Relaxed crystal structures

TaPd6Zn (P4/mmm), relaxed in r2SCAN:
{"group": "P4/mmm", "cell": {"a": 3.923, "c": 7.734}, "sites": [["Ta", "1a", 0, 0, 0], ["Pd", "1c", 0.5, 0.5, 0], ["Pd", "1d", 0.5, 0.5, 0.5], ["Pd", "4i", 0, 0.5, 0.2469], ["Zn", "1b", 0, 0, 0.5]]}

MgPd6Sb (Fm-3m), relaxed in r2SCAN:
{"group": "Fm-3m", "cell": {"a": 7.941}, "sites": [["Mg", "4a", 0, 0, 0], ["Sb", "4b", 0.5, 0.5, 0.5], ["Pd", "24d", 0, 0.25, 0.25]]}

LiPd6Pb (Fm-3m), relaxed in r2SCAN:
{"group": "Fm-3m", "cell": {"a": 7.958}, "sites": [["Li", "4a", 0, 0, 0], ["Pb", "4b", 0.5, 0.5, 0.5], ["Pd", "24d", 0, 0.25, 0.25]]}

CoPd6Cu (Fm-3m), relaxed in r2SCAN:
{"group": "Fm-3m", "cell": {"a": 7.688}, "sites": [["Co", "4a", 0, 0, 0], ["Pd", "24d", 0, 0.25, 0.25], ["Cu", "4b", 0.5, 0.5, 0.5]]}

Pd6CuTe (Fm-3m), relaxed in r2SCAN:
{"group": "Fm-3m", "cell": {"a": 7.896}, "sites": [["Cu", "4a", 0, 0, 0], ["Te", "4b", 0.5, 0.5, 0.5], ["Pd", "24d", 0, 0.25, 0.25]]}

LiPd6Ge (Fm-3m), relaxed in r2SCAN:
{"group": "Fm-3m", "cell": {"a": 7.743}, "sites": [["Li", "4a", 0, 0, 0], ["Ge", "4b", 0.5, 0.5, 0.5], ["Pd", "24d", 0, 0.25, 0.25]]}
